Relaxed point defects in MgCr2O4 (Fd-3m)

Each is one defect in a periodic cell, named by the atoms that it adds and removes. Nearby atoms may have rearranged, and its site needn't be the most stable one. Unless it was free, the lattice is the bulk crystal's, which may come from another functional.

One O vacancy (Cr32Mg16O63), relaxed in r2SCAN+U:
111
Lattice="0 -8.3314 -8.3314 0 -8.3314 8.3314 -8.374 8.3314 0" pbc="T T T"
O -2.194 -6.333 -6.34
O -6.381 -2.168 -6.34
O -0.092 -8.417 -6.167
Cr -2.094 -8.324 -6.242
O -4.288 -4.26 -6.166
Cr -6.282 -4.16 -6.242
Mg -1.049 -5.206 -5.207
Mg -5.233 -1.043 -5.207
O -0.102 -10.324 -4.249
O -1.996 -8.426 -4.25
Cr -0.001 -8.326 -4.173
O -4.288 -6.157 -4.249
O -6.182 -4.26 -4.249
Cr -4.187 -4.159 -4.173
Cr -2.094 -2.09 -4.172
O -2.194 -4.082 -4.073
O -4.087 -2.167 -4.073
O -6.384 0.078 -4.085
O -8.277 1.996 -4.085
Mg -3.14 -7.291 -3.124
Mg -7.327 -3.123 -3.123
O -2.195 -10.499 -2.174
O -6.38 -6.332 -2.177
O -4.086 -4.081 -2.178
O -2.193 -2.166 -2.174
O -8.275 0.083 -2.178
O -6.382 1.995 -2.162
Cr -2.093 -12.492 -2.075
Cr -6.283 -8.323 -2.072
Cr -8.372 -6.257 -2.072
Cr -2.092 -4.159 -2.077
Cr -4.188 -2.088 -2.076
Cr -6.28 0.015 -2.081
Cr -8.368 2.075 -2.083
O -0.099 -12.592 -1.997
O -4.289 -8.423 -1.998
O -1.995 -6.156 -1.999
O -0.098 -4.258 -2.001
O -6.18 -1.991 -1.998
O -4.286 -0.091 -2
Mg -5.231 -5.205 -1.052
Mg -1.046 -9.373 -1.04
Mg -1.046 -1.04 -1.04
Mg -5.238 3.12 -1.041
O -0.087 -14.492 -0.07
O -1.992 -12.592 -0.082
O -4.289 -10.319 -0.082
O -6.186 -8.41 -0.069
O -0.104 -6.157 -0.086
O -1.995 -4.259 -0.083
O -4.287 -1.992 -0.082
O -6.182 -0.099 -0.085
Cr -4.19 -8.322 -0.004
Cr -2.097 -6.256 -0.006
Cr -8.371 -4.161 -0.004
Cr 0 -4.161 -0.008
Cr -6.28 -2.095 -0.004
Cr -4.188 0.006 -0.008
Cr -2.091 2.073 -0.003
Cr -6.283 6.245 -0.003
O -2.197 -8.248 0.093
O -4.101 -6.329 0.096
O -6.377 -4.096 0.093
O -8.274 -2.171 0.093
O -2.194 0.083 0.094
O -4.084 1.999 0.093
O -6.38 4.253 0.093
O -8.275 6.164 0.094
Mg -3.142 -11.457 1.04
Mg -3.137 -3.122 1.038
Mg -7.33 1.038 1.037
Mg -7.305 -7.266 1.078
O -4.099 -8.243 1.989
O -2.192 -6.337 1.992
O -8.27 -4.095 1.989
O -6.385 -2.165 1.992
O -4.087 0.082 1.991
O -8.276 4.249 1.99
Cr 0 -10.427 2.091
Cr -2.099 -8.324 2.091
Cr -4.207 -6.238 2.09
Cr -6.262 -4.175 2.091
Cr 0.001 -2.09 2.09
Cr -4.188 2.075 2.089
O -1.996 -10.324 2.167
O -0.103 -8.428 2.166
O -4.292 -4.264 2.159
O -1.993 -1.99 2.167
O -6.183 2.173 2.165
Mg -1.047 -5.21 3.125
Mg -5.236 -1.041 3.125
O -0.1 -10.324 4.083
O -1.996 -8.424 4.083
Cr -6.281 -6.254 4.101
O -4.292 -6.155 4.067
O -6.181 -4.263 4.067
Cr -0.002 -8.326 4.159
Cr -4.19 -4.162 4.161
Cr -2.095 -2.091 4.16
Cr -6.282 2.075 4.158
O -2.196 -4.085 4.258
O -4.09 -2.169 4.258
O -6.381 0.082 4.263
O -8.276 1.998 4.263
Mg -3.145 -7.286 5.203
Mg -7.324 -3.129 5.203
O -4.09 -4.084 6.155
O -8.275 0.084 6.157
O -1.993 -6.158 6.335
Cr -4.189 -2.09 6.257
O -6.184 -1.989 6.335
